Relaxed structures from a DFT study of the etch step (*Si)3Si• + CH3F(g) → (*Si)3SiF + CH3(g) (the dangling bond taking F from CH3F) on Si(111), with one H on each top Si atom

They can include metastable forms, forms that only their symmetry keeps from distorting, and reference structures, such as a clean host or a free molecule. Many lattices were held, and may come from another functional. Learned potentials proposed many of the starting structures, and made any amorphous part.

A slab (1 C, 1 F, 20 H and 54 Si atoms, net moment 1 μB), relaxed in r2SCAN+rVV10 with the first 27 atoms held:
76
Lattice="11.531 0 0 -5.7655 9.9861 0 0 0 27.5" pbc="T T F"
H 1.922 1.11 6
H 5.765 1.11 6
H 9.609 1.11 6
H 0 4.438 6
H 3.844 4.438 6
H 7.687 4.438 6
H -1.922 7.767 6
H 1.922 7.767 6
H 5.766 7.767 6
Si 1.922 1.11 7.496
Si 5.765 1.11 7.496
Si 9.609 1.11 7.496
Si 0 4.438 7.496
Si 3.844 4.438 7.496
Si 7.687 4.438 7.496
Si -1.922 7.767 7.496
Si 1.922 7.767 7.496
Si 5.766 7.767 7.496
Si 0 0 8.28
Si 3.844 0 8.28
Si 7.687 0 8.28
Si -1.922 3.329 8.28
Si 1.922 3.329 8.28
Si 5.766 3.329 8.28
Si -3.844 6.657 8.28
Si 0 6.657 8.28
Si 3.844 6.657 8.28
Si 0 0.002 10.627
Si 7.688 0 10.628
Si -1.921 3.327 10.629
Si 1.924 3.329 10.633
Si 5.764 3.327 10.632
Si -3.843 6.658 10.621
Si 0.001 6.659 10.625
Si 3.843 6.656 10.631
Si -1.921 9.984 10.625
Si 0.003 2.22 11.42
Si 3.844 2.214 11.42
Si 7.688 2.218 11.414
Si -1.922 5.549 11.402
Si 1.92 5.549 11.419
Si 5.77 5.549 11.409
Si -3.843 8.874 11.403
Si 0.001 8.877 11.411
Si 3.845 8.876 11.413
Si -1.922 5.547 13.747
Si -3.843 8.873 13.748
Si 0.004 2.22 13.774
Si 3.845 2.215 13.78
Si 7.688 2.218 13.764
Si 1.923 5.548 13.778
Si 5.772 5.549 13.763
Si 0.002 8.875 13.761
Si 3.845 8.875 13.763
Si 1.924 1.097 14.527
Si 5.77 1.105 14.53
Si 9.611 1.108 14.524
Si -0.006 4.444 14.525
Si 3.852 4.44 14.463
Si 7.694 4.438 14.521
Si -1.922 7.764 14.514
Si 1.924 7.769 14.528
Si 5.77 7.768 14.52
H 1.92 1.041 16.019
H 5.778 1.097 16.025
H 9.608 1.106 16.021
H 7.704 4.443 16.017
H -0.054 4.471 16.017
H -1.927 7.76 16.01
H 1.922 7.779 16.024
H 5.778 7.775 16.016
F 2.288 3.531 17.163
H 0.543 2.606 17.62
C 1.43 2.998 18.123
H 1.953 2.196 18.648
H 1.152 3.794 18.817

A slab (1 C, 1 F, 20 H and 54 Si atoms, net moment 1 μB), relaxed in r2SCAN+rVV10 with the first 27 atoms held:
76
Lattice="11.531 0 0 -5.7655 9.9861 0 0 0 27.5" pbc="T T F"
H 1.922 1.11 6
H 5.765 1.11 6
H 9.609 1.11 6
H 0 4.438 6
H 3.844 4.438 6
H 7.687 4.438 6
H -1.922 7.767 6
H 1.922 7.767 6
H 5.766 7.767 6
Si 1.922 1.11 7.496
Si 5.765 1.11 7.496
Si 9.609 1.11 7.496
Si 0 4.438 7.496
Si 3.844 4.438 7.496
Si 7.687 4.438 7.496
Si -1.922 7.767 7.496
Si 1.922 7.767 7.496
Si 5.766 7.767 7.496
Si 0 0 8.28
Si 3.844 0 8.28
Si 7.687 0 8.28
Si -1.922 3.329 8.28
Si 1.922 3.329 8.28
Si 5.766 3.329 8.28
Si -3.844 6.657 8.28
Si 0 6.657 8.28
Si 3.844 6.657 8.28
Si 0.001 0 10.626
Si 3.845 0.001 10.629
Si 7.688 -0.001 10.628
Si -1.921 3.328 10.628
Si 1.923 3.327 10.629
Si 5.767 3.326 10.628
Si -3.84 6.657 10.627
Si -0.001 6.658 10.627
Si 3.845 6.658 10.627
Si 0.001 2.218 11.413
Si 3.846 2.221 11.421
Si 7.69 2.217 11.414
Si -1.92 5.546 11.416
Si 1.924 5.546 11.408
Si 5.767 5.546 11.405
Si -3.842 8.876 11.412
Si 0.001 8.877 11.414
Si 3.846 8.877 11.412
Si 0.002 2.216 13.762
Si 3.845 2.211 13.777
Si 7.689 2.216 13.763
Si -1.918 5.545 13.767
Si 1.918 5.549 13.758
Si 5.776 5.55 13.755
Si -3.842 8.874 13.76
Si 0.001 8.875 13.763
Si 3.845 8.875 13.762
Si 1.919 1.102 14.53
Si 5.772 1.103 14.531
Si 9.612 1.107 14.524
Si 0.003 4.432 14.527
Si 3.849 4.444 14.5
Si 7.692 4.434 14.525
Si -1.921 7.765 14.525
Si 1.924 7.767 14.523
Si 5.768 7.767 14.522
H 1.913 1.09 16.023
H 5.779 1.093 16.025
H 9.614 1.109 16.019
H 0.008 4.431 16.022
H 7.688 4.436 16.02
H -1.922 7.767 16.019
H 1.923 7.765 16.018
H 5.769 7.762 16.016
F 3.85 4.478 16.121
H 4.535 2.593 17.969
C 3.637 2.059 18.241
H 2.684 2.565 18.194
H 3.694 1.039 18.596

A slab (1 C, 1 F, 20 H and 54 Si atoms, net moment 1 μB), relaxed in r2SCAN+rVV10 with the first 27 atoms held:
76
Lattice="11.531 0 0 -5.7655 9.9861 0 0 0 27.5" pbc="T T F"
H 1.922 1.11 6
H 5.765 1.11 6
H 9.609 1.11 6
H 0 4.438 6
H 3.844 4.438 6
H 7.687 4.438 6
H -1.922 7.767 6
H 1.922 7.767 6
H 5.766 7.767 6
Si 1.922 1.11 7.496
Si 5.765 1.11 7.496
Si 9.609 1.11 7.496
Si 0 4.438 7.496
Si 3.844 4.438 7.496
Si 7.687 4.438 7.496
Si -1.922 7.767 7.496
Si 1.922 7.767 7.496
Si 5.766 7.767 7.496
Si 0 0 8.28
Si 3.844 0 8.28
Si 7.687 0 8.28
Si -1.922 3.329 8.28
Si 1.922 3.329 8.28
Si 5.766 3.329 8.28
Si -3.844 6.657 8.28
Si 0 6.657 8.28
Si 3.844 6.657 8.28
Si 0.001 0.001 10.627
Si 7.688 0 10.628
Si -1.92 3.328 10.628
Si 1.923 3.329 10.632
Si 5.765 3.327 10.631
Si -3.838 6.659 10.623
Si -0.001 6.659 10.625
Si 3.844 6.657 10.63
Si -1.921 9.984 10.626
Si 0.002 2.219 11.416
Si 3.843 2.214 11.417
Si 7.689 2.219 11.413
Si -1.92 5.547 11.411
Si 1.92 5.549 11.414
Si 5.772 5.55 11.404
Si -3.842 8.875 11.407
Si 0.002 8.877 11.412
Si 3.846 8.877 11.412
Si 0.003 2.221 13.768
Si 3.843 2.213 13.778
Si 7.691 2.219 13.762
Si -1.915 5.546 13.76
Si 1.916 5.552 13.771
Si 5.78 5.555 13.757
Si -3.84 8.876 13.754
Si 0.002 8.875 13.762
Si 3.846 8.877 13.762
Si 3.852 4.447 14.432
Si 1.918 1.102 14.529
Si 5.772 1.107 14.526
Si 9.612 1.109 14.524
Si 0.001 4.436 14.538
Si 7.695 4.437 14.522
Si -1.92 7.765 14.52
Si 1.925 7.77 14.527
Si 5.77 7.771 14.521
H 1.904 1.065 16.022
H 5.78 1.101 16.022
H 9.609 1.108 16.02
H -0.019 4.445 16.03
H 7.689 4.438 16.018
H -1.923 7.768 16.016
H 1.923 7.772 16.023
H 5.776 7.768 16.016
F 2.417 3.587 17.159
H 4.42 3.379 17.393
H 3.418 1.963 17.84
C 3.492 3.052 17.869
H 3.441 3.414 18.897

A slab (1 C, 1 F, 20 H and 54 Si atoms, net moment 1 μB), relaxed in r2SCAN+rVV10 with the first 27 atoms held:
76
Lattice="11.531 0 0 -5.7655 9.9861 0 0 0 27.5" pbc="T T F"
H 1.922 1.11 6
H 5.765 1.11 6
H 9.609 1.11 6
H 0 4.438 6
H 3.844 4.438 6
H 7.687 4.438 6
H -1.922 7.767 6
H 1.922 7.767 6
H 5.766 7.767 6
Si 1.922 1.11 7.496
Si 5.765 1.11 7.496
Si 9.609 1.11 7.496
Si 0 4.438 7.496
Si 3.844 4.438 7.496
Si 7.687 4.438 7.496
Si -1.922 7.767 7.496
Si 1.922 7.767 7.496
Si 5.766 7.767 7.496
Si 0 0 8.28
Si 3.844 0 8.28
Si 7.687 0 8.28
Si -1.922 3.329 8.28
Si 1.922 3.329 8.28
Si 5.766 3.329 8.28
Si -3.844 6.657 8.28
Si 0 6.657 8.28
Si 3.844 6.657 8.28
Si 0.001 0.002 10.627
Si 3.845 -0.001 10.625
Si 7.688 0 10.628
Si -1.92 3.328 10.628
Si 1.923 3.33 10.633
Si 5.764 3.329 10.632
Si -3.838 6.659 10.621
Si -0.001 6.66 10.625
Si 3.843 6.657 10.631
Si 0.002 2.22 11.417
Si 3.843 2.215 11.419
Si 7.689 2.219 11.412
Si -1.92 5.548 11.409
Si 1.918 5.551 11.415
Si 5.773 5.552 11.404
Si -3.842 8.876 11.405
Si 0.001 8.878 11.412
Si 3.845 8.877 11.412
Si 0.002 2.222 13.769
Si 3.842 2.216 13.778
Si 7.69 2.22 13.762
Si -1.916 5.546 13.758
Si 1.914 5.553 13.772
Si 5.778 5.555 13.756
Si -3.84 8.877 13.751
Si 0.001 8.877 13.762
Si 3.845 8.877 13.762
Si 3.851 4.449 14.43
Si 1.918 1.102 14.529
Si 5.771 1.108 14.525
Si 9.611 1.109 14.524
Si -0.001 4.437 14.538
Si 7.694 4.439 14.521
Si -1.921 7.765 14.518
Si 1.924 7.772 14.528
Si 5.771 7.772 14.519
H 1.904 1.058 16.022
H 5.782 1.101 16.022
H 9.607 1.107 16.02
H -0.027 4.448 16.03
H 7.691 4.44 16.017
H -1.925 7.768 16.014
H 1.922 7.777 16.023
H 5.777 7.77 16.015
F 2.381 3.566 17.124
H 4.383 3.611 17.436
H 3.589 2.014 17.608
C 3.499 3.085 17.804
H 3.359 3.269 18.87

A slab (1 C, 1 F, 20 H and 54 Si atoms, net moment 1 μB), relaxed in r2SCAN+rVV10 with the first 27 atoms held:
76
Lattice="11.531 0 0 -5.7655 9.9861 0 0 0 27.5" pbc="T T F"
H 1.922 1.11 6
H 5.765 1.11 6
H 9.609 1.11 6
H 0 4.438 6
H 3.844 4.438 6
H 7.687 4.438 6
H -1.922 7.767 6
H 1.922 7.767 6
H 5.766 7.767 6
Si 1.922 1.11 7.496
Si 5.765 1.11 7.496
Si 9.609 1.11 7.496
Si 0 4.438 7.496
Si 3.844 4.438 7.496
Si 7.687 4.438 7.496
Si -1.922 7.767 7.496
Si 1.922 7.767 7.496
Si 5.766 7.767 7.496
Si 0 0 8.28
Si 3.844 0 8.28
Si 7.687 0 8.28
Si -1.922 3.329 8.28
Si 1.922 3.329 8.28
Si 5.766 3.329 8.28
Si -3.844 6.657 8.28
Si 0 6.657 8.28
Si 3.844 6.657 8.28
Si 0.001 0 10.627
Si 7.688 0 10.628
Si -1.922 3.328 10.628
Si 1.924 3.327 10.631
Si 5.763 3.327 10.632
Si -3.84 6.659 10.625
Si -0.003 6.66 10.624
Si 3.844 6.656 10.63
Si -1.921 9.985 10.626
Si 0.001 2.218 11.412
Si 3.844 2.212 11.423
Si 7.688 2.219 11.413
Si -1.921 5.546 11.412
Si 1.917 5.549 11.406
Si 5.772 5.549 11.409
Si -3.842 8.876 11.41
Si 0 8.877 11.412
Si 3.845 8.876 11.412
Si 0.003 2.216 13.761
Si 3.845 2.21 13.783
Si 7.687 2.216 13.762
Si -1.921 5.547 13.762
Si 1.917 5.552 13.76
Si 5.774 5.552 13.762
Si -3.841 8.878 13.76
Si 0.001 8.879 13.761
Si 3.845 8.877 13.762
Si 3.845 4.442 14.432
Si 1.919 1.105 14.536
Si 5.772 1.106 14.537
Si 9.611 1.11 14.522
Si 0.001 4.435 14.522
Si 7.691 4.434 14.524
Si -1.92 7.767 14.522
Si 1.923 7.769 14.522
Si 5.769 7.77 14.522
H 1.9 1.09 16.029
H 5.79 1.091 16.03
H 9.612 1.11 16.018
H 0.002 4.436 16.019
H 7.693 4.436 16.02
H -1.92 7.767 16.018
H 1.923 7.766 16.018
H 5.77 7.769 16.018
F 3.87 2.701 17.34
H 2.954 4.494 17.563
C 3.701 3.876 18.068
H 4.657 4.402 18.11
H 3.363 3.614 19.072

A slab (1 C, 1 F, 20 H and 54 Si atoms, net moment 1 μB), relaxed in r2SCAN+rVV10 with the first 27 atoms held:
76
Lattice="11.531 0 0 -5.7655 9.9861 0 0 0 27.5" pbc="T T F"
H 1.922 1.11 6
H 5.765 1.11 6
H 9.609 1.11 6
H 0 4.438 6
H 3.844 4.438 6
H 7.687 4.438 6
H -1.922 7.767 6
H 1.922 7.767 6
H 5.766 7.767 6
Si 1.922 1.11 7.496
Si 5.765 1.11 7.496
Si 9.609 1.11 7.496
Si 0 4.438 7.496
Si 3.844 4.438 7.496
Si 7.687 4.438 7.496
Si -1.922 7.767 7.496
Si 1.922 7.767 7.496
Si 5.766 7.767 7.496
Si 0 0 8.28
Si 3.844 0 8.28
Si 7.687 0 8.28
Si -1.922 3.329 8.28
Si 1.922 3.329 8.28
Si 5.766 3.329 8.28
Si -3.844 6.657 8.28
Si 0 6.657 8.28
Si 3.844 6.657 8.28
Si 0 0 10.627
Si 7.687 0.002 10.629
Si 1.923 3.328 10.63
Si 5.765 3.329 10.633
Si 9.608 3.327 10.628
Si -3.842 6.659 10.626
Si -0.003 6.66 10.622
Si 3.845 6.657 10.631
Si -1.921 9.984 10.626
Si 0 2.219 11.412
Si 3.845 2.215 11.417
Si 7.687 2.22 11.421
Si -1.921 5.548 11.406
Si 5.77 5.549 11.417
Si 1.917 5.55 11.404
Si -3.842 8.876 11.41
Si 0.001 8.877 11.408
Si 3.844 8.877 11.411
Si 0.001 2.219 13.762
Si 3.847 2.21 13.776
Si 7.686 2.218 13.775
Si -1.921 5.549 13.752
Si 5.772 5.549 13.777
Si 1.914 5.553 13.757
Si -3.839 8.877 13.76
Si 0.001 8.88 13.756
Si 3.843 8.878 13.761
Si 3.836 4.439 14.439
Si 1.92 1.107 14.527
Si 5.77 1.103 14.54
Si 9.612 1.109 14.526
Si -0.002 4.438 14.52
Si 7.699 4.439 14.531
Si -1.917 7.765 14.518
Si 1.921 7.769 14.52
Si 5.767 7.773 14.521
H 1.916 1.101 16.023
H 5.772 1.068 16.031
H 9.618 1.104 16.021
H -0.002 4.444 16.017
H 7.739 4.455 16.024
H -1.916 7.762 16.014
H 1.921 7.766 16.016
H 5.77 7.785 16.018
F 5.349 3.524 17.136
H 5.024 5.523 17.204
C 5.345 4.713 17.864
H 6.357 4.899 18.229
H 4.648 4.604 18.698
